Relaxed structures: NaSbO3/AgTa0.5Nb0.5O3 on LSAT(001)

Each layer is strained to the substrate's lattice, and an alloy is one ordered cell. In a superlattice, the layers' middles were held while the interfaces relaxed.

Bulk AgTa0.5Nb0.5O3, strained in its (001) plane, started from a⁻a⁻c⁺ tilts (AgTa0.5Nb0.5O3), relaxed in r2SCAN:
{"group": "P2_1/c", "cell": {"a": 5.463, "b": 5.463, "c": 9.646, "beta": 124.48}, "sites": [["Ag", "4e", 0.2506, 0.5092, 0.25], ["Nb", "2a", 0, 0, 0], ["O", "4e", 0.1805, 0.7016, 0.9791], ["O", "4e", 0.2777, 0.2016, 0.979], ["O", "4e", 0.2917, 0.5098, 0.7504], ["Ta", "2d", 0.5, 0, 0.5]]}

Bulk AgTa0.5Nb0.5O3, strained in its (001) plane, started from a⁻a⁻c⁻ tilts (AgTa0.5Nb0.5O3), relaxed in r2SCAN:
{"group": "P-1", "cell": {"a": 5.463, "b": 5.463, "c": 5.508, "alpha": 118.88, "beta": 119.72, "gamma": 90.0}, "sites": [["Ag", "2i", 0.2462, 0.7501, 0.5001], ["Nb", "1e", 0.5, 0.5, 0], ["O", "2i", 0.2063, 0.2496, 0.4991], ["O", "2i", 0.2243, 0.7239, 0.0433], ["O", "2i", 0.3189, 0.2238, 0.0432], ["Ta", "1a", 0, 0, 0]]}

A superlattice of the two layers (11 Ag, 13 Na, 5 Nb, 72 O, 13 Sb and 6 Ta atoms), relaxed in r2SCAN:
120
Lattice="5.463 0 0 0 5.463 0 -0.0072 0 46.7655" pbc="T T T"
Ta 0.003 0.009 0.027
Sb 2.729 2.737 0.023
O 3.85 1.127 0.255
O 4.332 3.853 0.253
O 0.285 0.055 1.999
Ag 5.445 2.658 2.001
O 2.415 2.801 1.988
Ag 2.727 5.407 2.005
O 3.855 1.131 3.794
O 4.339 3.863 3.796
Ta 2.729 2.727 3.977
Nb 0.011 5.459 3.981
O 1.11 1.625 4.177
O 1.622 4.356 4.178
Ag 2.739 0.055 5.967
O 2.965 2.678 5.953
Ag 5.453 2.786 5.966
O 5.223 5.409 5.973
O 1.097 1.63 7.785
O 1.629 4.361 7.785
Ta 5.46 0 7.951
Nb 2.729 2.732 7.951
O 3.829 1.102 8.117
O 4.361 3.833 8.118
O 0.222 0.053 9.936
Ag 0 2.681 9.94
O 2.503 2.785 9.943
Ag 2.725 5.413 9.939
O 3.827 1.101 11.76
O 4.359 3.833 11.761
Nb 5.459 0 11.927
Ta 2.728 2.732 11.927
O 1.096 1.63 12.093
O 1.628 4.362 12.094
Ag 2.73 0.05 13.915
O 2.952 2.678 13.911
Ag 5.455 2.782 13.914
O 5.233 5.41 13.918
O 1.095 1.628 15.716
O 1.623 4.359 15.731
Nb 2.719 2.721 15.899
Ta 5.458 5.453 15.905
O 3.833 1.111 16.073
O 4.346 3.843 16.082
O 0.245 0.076 17.885
Ag 0.009 2.673 17.884
O 2.465 2.771 17.894
Ag 2.708 5.419 17.888
O 4.359 3.827 19.63
O 3.825 1.089 19.695
Nb 5.42 0.053 19.874
Ta 2.724 2.801 19.866
O 1.17 1.545 20.098
O 1.608 4.326 20.09
Na 2.696 0.18 21.812
O 3.081 2.675 21.832
Ag 0.015 2.829 21.812
O 5.093 5.366 21.84
O 1.13 1.6 23.451
O 1.652 4.374 23.484
Sb 2.737 2.738 23.779
Sb 0.002 5.449 23.778
O 3.855 1.131 24.08
O 4.333 3.871 24.149
O 0.466 0.132 25.696
Na 5.425 2.527 25.704
O 2.255 2.838 25.695
Na 2.763 5.274 25.683
O 3.851 1.132 27.268
O 4.335 3.862 27.271
Sb 2.727 2.73 27.612
Sb 5.457 5.462 27.612
O 1.12 1.596 27.957
O 1.601 4.328 27.95
Na 2.685 0.197 29.526
O 3.205 2.608 29.528
Na 0.033 2.929 29.527
O 4.977 5.339 29.528
O 1.119 1.596 31.098
O 1.598 4.328 31.098
Sb 5.456 0 31.443
Sb 2.724 2.732 31.443
O 3.85 1.135 31.787
O 4.33 3.867 31.787
O 0.473 0.123 33.358
Na 5.416 2.534 33.358
O 2.244 2.854 33.358
Na 2.764 5.265 33.358
O 3.85 1.135 34.929
O 4.33 3.867 34.929
Sb 5.456 0 35.273
Sb 2.724 2.732 35.273
O 1.119 1.596 35.618
O 1.598 4.328 35.618
Na 2.685 0.198 37.189
O 3.204 2.609 37.189
Na 0.032 2.929 37.189
O 4.976 5.34 37.189
O 1.119 1.597 38.761
O 1.599 4.328 38.76
Sb 5.456 0 39.103
Sb 2.725 2.732 39.105
O 3.85 1.135 39.45
O 4.331 3.866 39.45
O 0.471 0.121 41.019
Na 5.416 2.535 41.025
O 2.248 2.857 41.021
Na 2.764 5.265 41.023
O 3.844 1.128 42.603
O 4.334 3.859 42.61
Sb 2.721 2.728 42.939
Sb -0.006 5.461 42.932
O 1.112 1.604 43.272
O 1.603 4.332 43.281
Na 2.711 0.169 44.869
O 3.173 2.619 44.858
Na 0.022 2.905 44.868
O 5.064 5.386 44.856
O 1.154 1.566 46.504
O 1.564 4.293 46.498
